Relaxed structures from a DFT study of randomly placed Si vacancies in ScSi (Cmcm); 6.2 per 100 lattice sites, or 12% of the Si sites

They can include metastable forms, forms that only their symmetry keeps from distorting, and reference structures, such as a clean host or a free molecule. Many lattices were held, and may come from another functional. Learned potentials proposed many of the starting structures, and made any amorphous part.

A periodic cell (96 Sc and 84 Si atoms), relaxed in PBEsol with the lattice free:
180
Lattice="-13.5858 4.8991 -0.0019 -3.8804 -9.79 -11.0113 -3.8821 -9.8031 11.024" pbc="T T T"
Sc -7.784 -8.435 -10.113
Si -15.514 -5.698 -10.096
Si -9.714 -9.061 -8.288
Sc -17.483 -6.261 -8.265
Sc -9.736 -6.288 -8.256
Si -15.52 -4.101 -8.264
Sc -7.822 -11.141 -8.24
Si -13.586 -9.058 -8.238
Si -5.84 -8.996 -8.241
Sc -13.562 -6.285 -8.246
Sc -9.731 -3.515 -6.454
Sc -5.854 -13.316 -6.393
Si -9.762 -10.581 -6.415
Si -5.848 -10.577 -6.426
Sc -15.508 -8.422 -6.433
Sc -11.653 -8.414 -6.429
Sc -7.807 -8.417 -6.434
Sc -3.867 -8.423 -6.417
Si -15.519 -5.678 -6.422
Si -7.776 -5.679 -6.436
Si -3.871 -5.682 -6.422
Si -11.634 -5.624 -6.402
Sc -13.544 -3.519 -6.428
Si -7.776 -13.895 -4.572
Sc -11.688 -11.164 -4.576
Sc -7.786 -11.154 -4.593
Sc -15.476 -11.123 -4.574
Si -17.457 -8.991 -4.582
Si -13.587 -9.021 -4.621
Si -9.721 -8.985 -4.562
Si -5.828 -8.989 -4.609
Sc -13.545 -6.261 -4.587
Sc -17.467 -6.249 -4.586
Sc -9.712 -6.234 -4.56
Sc -5.84 -6.241 -4.581
Si -15.468 -4.092 -4.58
Si -7.812 -4.084 -4.584
Si -3.864 -4.091 -4.592
Sc -15.475 -1.358 -4.616
Sc -11.655 -1.302 -4.59
Si -17.446 -10.583 -2.76
Si -5.832 -10.577 -2.77
Si -3.82 -5.697 -2.77
Sc -9.749 -3.483 -2.77
Sc -5.827 -3.519 -2.755
Si -5.803 -0.785 -2.765
Sc -11.678 1.378 -2.771
Si -7.758 -15.491 -2.731
Sc -17.441 -13.313 -2.729
Sc -13.611 -13.307 -2.746
Sc -9.716 -13.322 -2.744
Sc -5.828 -13.318 -2.745
Si -13.582 -10.563 -2.747
Si -9.717 -10.575 -2.746
Sc -15.477 -8.412 -2.744
Sc -11.685 -8.399 -2.742
Sc -7.747 -8.396 -2.739
Sc -3.881 -8.421 -2.75
Si -15.512 -5.676 -2.748
Si -11.63 -5.626 -2.747
Si -7.751 -5.591 -2.714
Sc -13.525 -3.556 -2.709
Sc -1.918 -3.577 -2.722
Si -9.746 -0.715 -2.721
Sc -17.488 -6.258 -0.951
Sc -7.766 -1.33 -0.963
Sc -13.618 -16.083 -0.934
Sc -9.711 -16.093 -0.909
Si -19.407 -13.902 -0.903
Si -15.521 -13.896 -0.91
Si -11.66 -13.905 -0.912
Si -7.766 -13.904 -0.904
Sc -19.393 -11.164 -0.916
Sc -15.496 -11.163 -0.943
Sc -11.662 -11.158 -0.932
Sc -7.743 -11.157 -0.929
Si -5.811 -9.054 -0.92
Si -17.461 -8.995 -0.925
Si -13.579 -9.045 -0.875
Si -9.702 -8.999 -0.908
Sc -13.557 -6.277 -0.898
Sc -5.784 -6.296 -0.948
Sc -9.668 -6.243 -0.908
Si -15.511 -4.089 -0.916
Si -11.588 -4.108 -0.888
Si -3.915 -4.148 -0.899
Sc -15.559 -1.368 -0.875
Sc -11.646 -1.37 -0.874
Si -13.572 0.733 -0.909
Si -5.89 0.746 -0.9
Sc -13.619 3.5 -0.883
Sc -3.97 -1.396 -0.847
Sc -7.796 -18.245 0.92
Si -15.536 -15.499 0.917
Si -11.663 -15.491 0.921
Si -7.755 -15.494 0.929
Sc -5.816 -13.352 0.916
Sc -17.456 -13.32 0.921
Sc -13.593 -13.348 0.925
Sc -9.71 -13.322 0.928
Si -17.424 -10.584 0.914
Si -9.7 -10.59 0.926
Sc -11.664 -8.453 0.936
Sc -3.913 -8.469 0.913
Sc -15.499 -8.439 0.921
Sc -7.717 -8.436 0.918
Si -15.566 -5.696 0.919
Si -11.618 -5.708 0.927
Si -7.697 -5.671 0.907
Sc -5.822 -3.583 0.911
Sc -13.576 -3.529 0.925
Sc -9.624 -3.52 0.941
Sc -1.989 -3.52 0.901
Si -13.63 -0.801 0.941
Si -9.662 -0.761 0.898
Si -2.005 -0.798 0.93
Sc -11.648 1.347 0.957
Sc -7.791 1.362 0.955
Si -5.808 -9.059 2.731
Si -17.467 -8.993 2.735
Si -11.611 -4.119 2.742
Sc -11.606 -1.379 2.736
Sc -7.733 -1.387 2.701
Sc -9.709 -16.059 2.773
Si -15.524 -13.915 2.755
Si -11.66 -13.904 2.759
Si -7.756 -13.908 2.76
Sc -19.39 -11.162 2.766
Sc -15.504 -11.171 2.781
Sc -11.67 -11.16 2.782
Sc -7.747 -11.163 2.783
Si -13.594 -9.062 2.751
Si -9.691 -9.013 2.762
Sc -17.478 -6.258 2.783
Sc -13.567 -6.278 2.754
Sc -9.682 -6.276 2.758
Sc -5.797 -6.308 2.769
Si -15.532 -4.099 2.763
Si -7.704 -4.128 2.767
Sc -15.54 -1.386 2.796
Si -13.643 0.799 2.777
Sc -9.709 -13.327 4.604
Sc -5.8 -13.318 4.593
Si -17.442 -10.581 4.587
Si -13.601 -10.585 4.597
Si -9.71 -10.591 4.595
Si -5.822 -10.59 4.605
Sc -15.527 -8.416 4.587
Sc -11.673 -8.417 4.595
Sc -7.713 -8.438 4.6
Sc -3.918 -8.414 4.603
Si -15.521 -5.68 4.596
Si -7.75 -5.708 4.617
Si -11.633 -5.648 4.598
Si -3.876 -5.631 4.565
Sc -9.708 -3.583 4.568
Sc -13.538 -3.532 4.575
Sc -5.808 -3.533 4.602
Si -13.538 -0.79 4.596
Sc -7.754 -11.163 6.412
Si -17.469 -9.035 6.445
Si -9.702 -8.997 6.406
Sc -17.477 -6.274 6.405
Sc -9.735 -6.255 6.427
Sc -5.8 -6.296 6.436
Sc -13.566 -6.247 6.442
Si -15.488 -4.096 6.43
Si -7.792 -4.117 6.431
Sc -15.532 -1.36 6.415
Sc -11.682 -11.154 6.453
Si -5.825 -9.072 6.483
Si -13.603 -8.98 6.457
Sc -11.636 -8.406 8.232
Si -11.661 -5.627 8.243
Sc -7.774 -8.456 8.287
Sc -3.905 -8.452 8.285
Si -15.566 -5.691 8.27
Si -7.768 -5.699 8.268
Si -5.849 -9.11 10.082
Sc -13.575 -6.241 10.069

A periodic cell (96 Sc and 84 Si atoms), relaxed in PBEsol with the lattice free:
180
Lattice="0.0001 0.0048 14.6913 -13.5901 4.8933 0.0019 -5.8236 -14.6777 -0.005" pbc="T T T"
Sc -5.827 -13.319 0.909
Si -5.873 -10.583 0.929
Si -13.529 -10.522 0.925
Sc -15.484 -8.404 0.874
Sc -11.653 -8.393 0.902
Sc -7.799 -8.409 0.906
Sc -3.886 -8.392 0.913
Si -11.655 -5.681 0.907
Si -7.765 -5.683 0.93
Si -15.527 -5.621 0.887
Si -3.847 -5.622 0.895
Sc -13.612 -3.497 0.921
Sc -9.694 -3.512 0.898
Sc -5.831 -3.537 0.936
Si -5.868 -0.804 0.916
Si -1.971 -0.815 0.918
Sc -11.648 1.319 0.911
Sc -7.783 1.377 0.913
Sc -3.885 1.357 0.909
Si -11.63 4.074 0.915
Sc -1.923 -3.544 0.964
Si -7.777 -13.886 2.749
Sc -15.477 -11.15 2.749
Si -17.42 -9.001 2.745
Si -9.761 -9.033 2.71
Sc -17.454 -6.259 2.729
Sc -9.721 -6.274 2.731
Sc -5.803 -6.253 2.746
Sc -13.612 -6.229 2.733
Si -15.526 -4.093 2.749
Si -11.656 -4.071 2.739
Si -13.57 0.738 2.742
Si -9.705 0.749 2.741
Si -5.822 0.81 2.738
Sc -11.647 -11.143 2.773
Sc -7.815 -11.146 2.751
Si -5.841 -8.99 2.753
Si -7.778 -4.088 2.766
Si -3.883 -4.099 2.759
Sc -15.526 -1.362 2.757
Sc -11.626 -1.353 2.801
Sc -7.761 -1.353 2.803
Sc -3.914 -1.371 2.755
Sc -13.589 3.511 2.762
Sc -5.833 -13.323 4.584
Si -9.723 -10.573 4.591
Si -5.834 -10.58 4.57
Si -13.56 -10.5 4.576
Sc -15.508 -8.42 4.62
Sc -11.648 -8.41 4.597
Sc -7.799 -8.413 4.555
Sc -3.888 -8.418 4.577
Si -15.527 -5.683 4.601
Si -11.664 -5.669 4.583
Si -7.771 -5.669 4.585
Si -3.881 -5.677 4.602
Sc -13.589 -3.505 4.579
Sc -9.712 -3.506 4.579
Sc -5.828 -3.494 4.589
Sc -1.925 -3.527 4.579
Si -13.579 -0.783 4.601
Si -9.684 -0.77 4.617
Si -1.97 -0.793 4.596
Si -5.829 -0.72 4.608
Sc -11.622 1.375 4.599
Sc -7.756 1.405 4.557
Sc -3.916 1.372 4.568
Si -11.633 4.104 4.596
Si -7.842 -13.886 6.424
Sc -7.782 -11.155 6.417
Sc -15.481 -11.139 6.431
Sc -11.662 -11.144 6.433
Si -17.478 -8.995 6.426
Si -13.57 -8.977 6.439
Si -9.707 -8.983 6.432
Si -5.839 -9.006 6.398
Sc -17.48 -6.265 6.42
Sc -5.833 -6.259 6.414
Sc -13.585 -6.248 6.427
Sc -9.713 -6.244 6.433
Si -15.539 -4.099 6.428
Si -11.642 -4.087 6.437
Si -7.769 -4.09 6.417
Si -3.892 -4.093 6.428
Sc -15.527 -1.363 6.426
Sc -3.963 -1.358 6.425
Sc -11.624 -1.348 6.438
Sc -7.69 -1.346 6.424
Si -13.576 0.801 6.443
Sc -13.611 3.54 6.443
Si -9.62 0.813 6.46
Si -9.708 -10.581 8.247
Si -3.899 -5.686 8.244
Sc -5.859 -13.322 8.259
Si -13.559 -10.569 8.287
Si -5.83 -10.591 8.251
Sc -15.526 -8.414 8.261
Sc -11.629 -8.401 8.281
Sc -7.741 -8.412 8.272
Sc -3.919 -8.425 8.269
Si -15.537 -5.675 8.254
Si -11.647 -5.665 8.284
Si -7.759 -5.679 8.259
Sc -13.595 -3.52 8.286
Sc -9.68 -3.515 8.29
Sc -5.847 -3.516 8.276
Sc -1.951 -3.531 8.27
Si -13.586 -0.783 8.268
Si -9.636 -0.785 8.267
Si -2.016 -0.797 8.256
Sc -11.613 1.368 8.266
Sc -7.631 1.363 8.294
Sc -4 1.36 8.255
Si -11.64 4.099 8.265
Si -7.839 -13.887 10.08
Sc -7.777 -11.164 10.07
Sc -15.506 -11.145 10.092
Sc -11.605 -11.138 10.105
Si -5.844 -9.07 10.122
Si -17.486 -8.991 10.097
Si -13.567 -8.979 10.115
Si -9.676 -8.986 10.1
Sc -17.481 -6.256 10.091
Sc -9.672 -6.254 10.113
Sc -5.829 -6.289 10.097
Sc -13.614 -6.242 10.138
Si -7.751 -4.159 10.119
Si -15.555 -4.1 10.104
Si -11.643 -4.086 10.122
Si -3.9 -4.099 10.087
Sc -15.565 -1.368 10.112
Sc -11.629 -1.355 10.105
Sc -7.704 -1.397 10.109
Sc -3.967 -1.37 10.086
Si -13.578 0.799 10.084
Si -9.633 0.798 10.083
Sc -13.611 3.53 10.076
Sc -5.845 -13.353 11.922
Si -13.551 -10.581 11.917
Sc -7.751 -8.462 11.929
Sc -11.575 -8.413 11.938
Sc -3.923 -8.395 11.908
Sc -13.631 -3.515 11.941
Sc -5.841 -3.521 11.897
Sc -1.955 -3.534 11.899
Si -13.61 -0.791 11.924
Si -9.692 -0.798 11.926
Si -1.975 -0.814 11.918
Si -5.816 -0.743 11.908
Sc -11.635 1.358 11.941
Si -11.643 4.095 11.934
Si -9.648 -10.544 11.969
Sc -15.529 -8.392 11.95
Si -11.609 -5.68 11.95
Si -15.596 -5.618 11.969
Si -3.926 -5.626 11.957
Sc -9.668 -3.528 11.957
Sc -7.757 1.361 11.959
Sc -3.906 1.384 11.952
Si -13.53 -8.993 13.75
Sc -11.671 -1.368 13.722
Sc -7.743 -1.392 13.72
Sc -15.566 -1.324 13.722
Si -7.776 -13.898 13.759
Sc -15.484 -11.176 13.774
Sc -11.611 -11.158 13.752
Sc -7.756 -11.181 13.775
Si -17.473 -8.999 13.768
Si -5.84 -9.05 13.761
Sc -17.499 -6.251 13.816
Sc -5.824 -6.289 13.808
Sc -13.611 -6.248 13.769
Sc -9.669 -6.239 13.798
Si -11.675 -4.078 13.771
Si -7.733 -4.146 13.764
Sc -3.913 -1.358 13.761
Si -13.639 0.745 13.779
Si -9.709 0.718 13.793
Si -5.819 0.8 13.775
Sc -13.603 3.496 13.767

A periodic cell (96 Sc and 84 Si atoms), relaxed in PBEsol with the lattice free:
180
Lattice="-0.0011 9.7996 -11.0128 -0.0043 -9.8035 -11.0161 -15.5256 -0.0025 -0.0039" pbc="T T T"
Si -1.998 -0.734 -21.161
Si -13.556 -0.792 -21.118
Sc -11.625 -1.364 -19.282
Sc -7.748 -1.404 -19.27
Sc -3.89 -1.367 -19.274
Sc -0.028 -1.364 -19.307
Si -9.684 0.718 -19.339
Si -5.819 0.72 -19.318
Si -13.59 0.788 -19.265
Si -1.961 0.788 -19.275
Sc -13.572 -3.532 -17.459
Sc -9.645 -3.533 -17.455
Sc -5.883 -3.532 -17.46
Sc -1.966 -3.535 -17.458
Si -9.685 -0.791 -17.477
Sc -11.614 1.371 -17.475
Sc -7.743 1.379 -17.467
Si -13.585 -0.802 -17.447
Si -5.834 -0.795 -17.447
Si -1.955 -0.793 -17.423
Sc -3.933 1.363 -17.437
Sc -0.009 1.365 -17.435
Si -7.744 -4.161 -15.603
Si -11.626 -4.114 -15.615
Si -3.915 -4.105 -15.62
Si -0.007 -4.106 -15.621
Sc -11.603 -1.369 -15.609
Sc -7.766 -1.378 -15.621
Sc -3.915 -1.371 -15.625
Sc -0.011 -1.364 -15.589
Si -5.848 0.728 -15.569
Si -13.573 0.778 -15.61
Si -9.687 0.797 -15.619
Si -1.964 0.799 -15.589
Sc -13.53 3.521 -15.594
Sc -9.741 3.547 -15.602
Sc -5.862 3.506 -15.582
Sc -1.941 3.535 -15.574
Si -15.46 5.69 -15.57
Si -3.927 5.682 -15.579
Si -11.636 -5.685 -13.778
Si -7.756 -5.693 -13.763
Si -3.887 -5.695 -13.778
Si -0.019 -5.696 -13.783
Sc -5.844 -3.551 -13.769
Sc -13.582 -3.536 -13.787
Sc -9.67 -3.507 -13.776
Sc -1.961 -3.524 -13.782
Si -13.565 -0.797 -13.773
Si -1.996 -0.788 -13.76
Si -9.65 -0.732 -13.763
Sc -15.516 1.361 -13.761
Sc -11.602 1.382 -13.798
Sc -7.778 1.382 -13.792
Si -15.492 4.094 -13.751
Si -11.623 4.098 -13.756
Si -3.91 4.089 -13.75
Si -7.818 4.152 -13.806
Sc -13.425 6.202 -13.763
Sc -5.9 6.225 -13.756
Sc -3.953 1.347 -13.747
Sc -9.843 6.304 -13.737
Sc -1.939 6.282 -13.745
Sc -13.597 -6.296 -11.95
Sc -5.926 3.505 -11.965
Sc -9.708 3.576 -11.966
Si -7.863 5.701 -11.98
Sc -7.69 8.43 -12.026
Sc -3.965 8.43 -11.953
Sc -11.653 8.48 -11.98
Sc -9.699 -6.302 -11.945
Sc -5.812 -6.313 -11.94
Sc -1.951 -6.248 -11.937
Si -11.637 -4.108 -11.944
Si -7.755 -4.121 -11.911
Si -3.895 -4.104 -11.929
Si -0.009 -4.106 -11.939
Sc -15.527 -1.364 -11.942
Sc -11.585 -1.354 -11.942
Sc -7.787 -1.367 -11.88
Sc -3.93 -1.366 -11.907
Si -5.898 0.728 -11.935
Si -13.525 0.788 -11.934
Si -1.958 0.802 -11.929
Sc -13.507 3.525 -11.914
Sc -1.953 3.544 -11.921
Si -15.446 5.701 -11.947
Si -3.942 5.703 -11.943
Sc -15.515 8.43 -11.906
Sc -7.715 -8.494 -10.139
Sc -11.653 -8.444 -10.129
Sc -3.907 -8.439 -10.084
Sc -0.011 -8.438 -10.08
Si -11.642 -5.696 -10.12
Si -7.767 -5.72 -10.107
Si -3.881 -5.699 -10.087
Si -0.007 -5.695 -10.095
Sc -13.579 -3.534 -10.101
Sc -9.701 -3.524 -10.093
Sc -5.834 -3.537 -10.081
Sc -1.948 -3.529 -10.092
Si -13.563 -0.794 -10.104
Si -9.703 -0.754 -10.083
Si -5.847 -0.797 -10.073
Si -1.951 -0.782 -10.1
Sc -7.797 1.32 -10.059
Sc -15.515 1.372 -10.113
Sc -11.578 1.39 -10.062
Sc -3.939 1.372 -10.108
Si -15.507 4.112 -10.11
Si -3.978 4.107 -10.11
Si -11.547 4.163 -10.093
Sc -5.927 6.245 -10.138
Sc -13.504 6.282 -10.111
Sc -9.671 6.318 -10.077
Sc -1.955 6.292 -10.135
Sc -9.701 -6.307 -8.256
Si -15.518 -4.109 -8.25
Si -11.633 -4.119 -8.267
Sc -15.517 -1.366 -8.265
Sc -3.89 -1.374 -8.257
Si -13.568 0.796 -8.282
Si -5.852 0.798 -8.252
Si -1.954 0.801 -8.267
Sc -13.533 3.547 -8.292
Sc -9.603 3.539 -8.293
Sc -5.937 3.547 -8.269
Sc -1.966 3.55 -8.291
Si -15.514 5.701 -8.29
Si -11.598 5.708 -8.257
Si -7.781 5.672 -8.285
Si -3.93 5.701 -8.292
Sc -13.572 -6.273 -8.25
Sc -5.848 -6.287 -8.235
Sc -1.941 -6.276 -8.248
Si -7.781 -4.134 -8.247
Si -3.891 -4.112 -8.24
Sc -11.623 -1.38 -8.242
Sc -7.793 -1.4 -8.225
Si -9.689 0.772 -8.222
Si -15.521 4.114 -6.454
Si -3.949 4.11 -6.453
Si -15.513 -5.692 -6.408
Si -7.783 -5.655 -6.399
Si -3.889 -5.693 -6.407
Si -11.642 -5.649 -6.428
Sc -13.543 -3.528 -6.407
Sc -9.714 -3.547 -6.402
Sc -5.865 -3.543 -6.399
Sc -1.934 -3.537 -6.39
Si -13.573 -0.787 -6.42
Si -9.712 -0.813 -6.376
Si -5.835 -0.801 -6.416
Si -1.943 -0.795 -6.437
Sc -7.743 1.342 -6.412
Sc -15.509 1.37 -6.425
Sc -11.651 1.375 -6.409
Sc -3.918 1.366 -6.417
Si -11.572 4.11 -6.428
Sc -15.516 -1.372 -4.584
Sc -7.76 -1.366 -4.583
Sc -3.896 -1.38 -4.575
Si -13.584 0.746 -4.562
Si -5.833 0.725 -4.563
Si -9.693 0.811 -4.592
Si -1.949 0.785 -4.599
Sc -13.573 3.519 -4.603
Sc -9.664 3.541 -4.587
Sc -5.844 3.515 -4.591
Sc -1.958 3.529 -4.614
Sc -11.666 -1.338 -4.544
Sc -3.891 1.368 -2.791
Sc -0.012 1.369 -2.792
Si -9.682 -0.773 -2.747
Si -1.949 -0.742 -2.718
Sc -11.641 1.373 -2.736
Sc -7.736 1.365 -2.739
Si -13.634 0.74 -0.951
Si -9.69 0.719 -0.891
Si -5.762 0.745 -0.944
